Relaxed crystal structures

KAg2VS4 (I-4), no spin, relaxed in r2SCAN+rVV10:
{"group": "I-4", "cell": {"a": 5.838, "c": 14.65}, "sites": [["V", "2a", 0, 0, 0], ["Ag", "4f", 0, 0.5, -0.0003], ["K", "2c", 0, 0.5, 0.25], ["S", "8g", 0.2097, 0.2074, 0.0929]]}

Ag2ScInS4 (P3m1), relaxed in r2SCAN+rVV10:
{"group": "P3m1", "cell": {"a": 3.774, "c": 13.598}, "sites": [["In", "1a", 0, 0, 0], ["S", "1b", "1/3", "2/3", 0.1002], ["Ag", "1b", "1/3", "2/3", 0.2779], ["S", "1c", "2/3", "1/3", 0.3878], ["Sc", "1a", 0, 0, 0.4961], ["S", "1b", "1/3", "2/3", 0.5934], ["Ag", "1b", "1/3", "2/3", 0.7711], ["S", "1c", "2/3", "1/3", 0.8841]]}

Ag2PbSiS4 (I-42m), relaxed in r2SCAN+rVV10:
{"group": "I-42m", "cell": {"a": 6.814, "c": 7.375}, "sites": [["Ag", "4d", 0, 0.5, 0.25], ["Pb", "2a", 0, 0, 0], ["Si", "2b", 0, 0, 0.5], ["S", "8i", 0.1827, 0.1827, 0.3377]]}

Ag2BaZrS4 (I-42m), relaxed in r2SCAN+rVV10:
{"group": "I-42m", "cell": {"a": 6.934, "c": 8.244}, "sites": [["Ag", "4d", 0, 0.5, 0.25], ["Ba", "2a", 0, 0, 0], ["Zr", "2b", 0, 0, 0.5], ["S", "8i", 0.201, 0.201, 0.3309]]}
